Relaxed structures: Pt(001) on TiO2(101) (anatase structure)

The metal film is strained to fit the substrate, and the learned potential PET-MAD placed it. DFT then relaxed the substrate's upper half and the film's two nearest planes, with the rest of the film rigid.

The substrate's slab alone (48 O and 24 Ti atoms), relaxed in r2SCAN+rVV10:
72
Lattice="-4.1556 3.5429 0 -9.3766 -10.6286 0 0 0 28.1559" pbc="T T F"
O -9.373 -8.618 5.5
O -8.068 -5.075 5.5
O -6.762 -1.533 5.5
O -5.457 2.01 5.5
O -10.72 -6.11 6.119
O -9.415 -2.567 6.119
O -3.954 -2.567 6.119
O -2.648 0.976 6.119
Ti -10.883 -8.061 6.312
Ti -9.578 -4.518 6.312
Ti -4.117 -4.518 6.312
Ti -2.812 -0.976 6.312
O -12.723 -7.383 6.901
O -7.262 -7.383 6.901
O -5.957 -3.84 6.901
O -4.652 -0.298 6.901
Ti -8.261 -9.027 6.95
Ti -6.956 -5.484 6.95
Ti -5.651 -1.941 6.95
Ti -4.346 1.602 6.95
O -10.04 -8.372 7.853
O -8.734 -4.829 7.853
O -7.429 -1.286 7.853
O -1.968 -1.286 7.853
O -12.087 -5.606 8.957
O -6.627 -5.606 8.957
O -5.321 -2.063 8.957
O -4.016 1.48 8.957
Ti -9.616 -8.528 9.723
Ti -8.311 -4.986 9.723
Ti -7.006 -1.443 9.723
Ti -1.545 -1.443 9.723
O -9.312 -6.629 9.87
O -8.007 -3.086 9.87
O -6.702 0.457 9.87
O -1.241 0.457 9.87
O -11.373 -7.881 10.398
O -10.067 -4.338 10.398
O -4.607 -4.338 10.398
O -3.301 -0.796 10.398
Ti -11.104 -5.968 10.512
Ti -5.644 -5.968 10.512
Ti -4.338 -2.426 10.512
Ti -3.033 1.117 10.512
O -8.591 -8.906 11.332
O -7.286 -5.363 11.332
O -5.981 -1.82 11.332
O -4.675 1.722 11.332
O -10.64 -6.139 12.423
O -9.335 -2.596 12.423
O -3.875 -2.596 12.423
O -2.569 0.947 12.423
Ti -8.225 -9.041 13.365
O -13.389 -7.138 13.384
O -7.928 -7.138 13.384
Ti -6.919 -5.498 13.365
O -6.623 -3.595 13.384
Ti -5.614 -1.956 13.365
O -5.318 -0.052 13.384
Ti -4.309 1.587 13.365
Ti -9.77 -6.46 13.938
Ti -8.464 -2.917 13.938
Ti -3.003 -2.917 13.938
Ti -1.698 0.626 13.938
O -9.94 -8.409 14.149
O -8.634 -4.866 14.149
O -7.329 -1.323 14.149
O -1.869 -1.323 14.149
O -11.273 -5.906 14.79
O -5.813 -5.906 14.79
O -4.507 -2.363 14.79
O -3.202 1.18 14.79

The strained film alone (40 Pt atoms), relaxed in r2SCAN+rVV10:
40
Lattice="-4.1556 3.5429 0 -9.3766 -10.6286 0 0 0 28.1559" pbc="T T F"
Pt -7.887 -8.418 17.181
Pt -9.965 -6.647 17.181
Pt -6.012 -6.292 17.181
Pt -8.09 -4.521 17.181
Pt -4.137 -4.167 17.181
Pt -6.214 -2.395 17.181
Pt -2.261 -2.041 17.181
Pt -4.339 -0.27 17.181
Pt -0.386 0.085 17.181
Pt -2.464 1.856 17.181
Pt -9.862 -8.594 19.084
Pt -11.94 -6.823 19.084
Pt -7.987 -6.468 19.084
Pt -10.065 -4.697 19.084
Pt -6.112 -4.343 19.084
Pt -8.19 -2.571 19.084
Pt -4.236 -2.217 19.084
Pt -6.314 -0.445 19.084
Pt -2.361 -0.091 19.084
Pt -4.439 1.68 19.084
Pt -7.884 -8.414 21.008
Pt -9.962 -6.643 21.008
Pt -6.008 -6.289 21.008
Pt -8.086 -4.517 21.008
Pt -4.133 -4.163 21.008
Pt -6.211 -2.391 21.008
Pt -2.258 -2.037 21.008
Pt -4.336 -0.266 21.008
Pt -0.382 0.089 21.008
Pt -2.46 1.86 21.008
Pt -9.86 -8.591 22.971
Pt -11.938 -6.82 22.971
Pt -7.985 -6.466 22.971
Pt -10.063 -4.694 22.971
Pt -6.11 -4.34 22.971
Pt -8.188 -2.569 22.971
Pt -4.234 -2.214 22.971
Pt -6.312 -0.443 22.971
Pt -2.359 -0.089 22.971
Pt -4.437 1.683 22.971
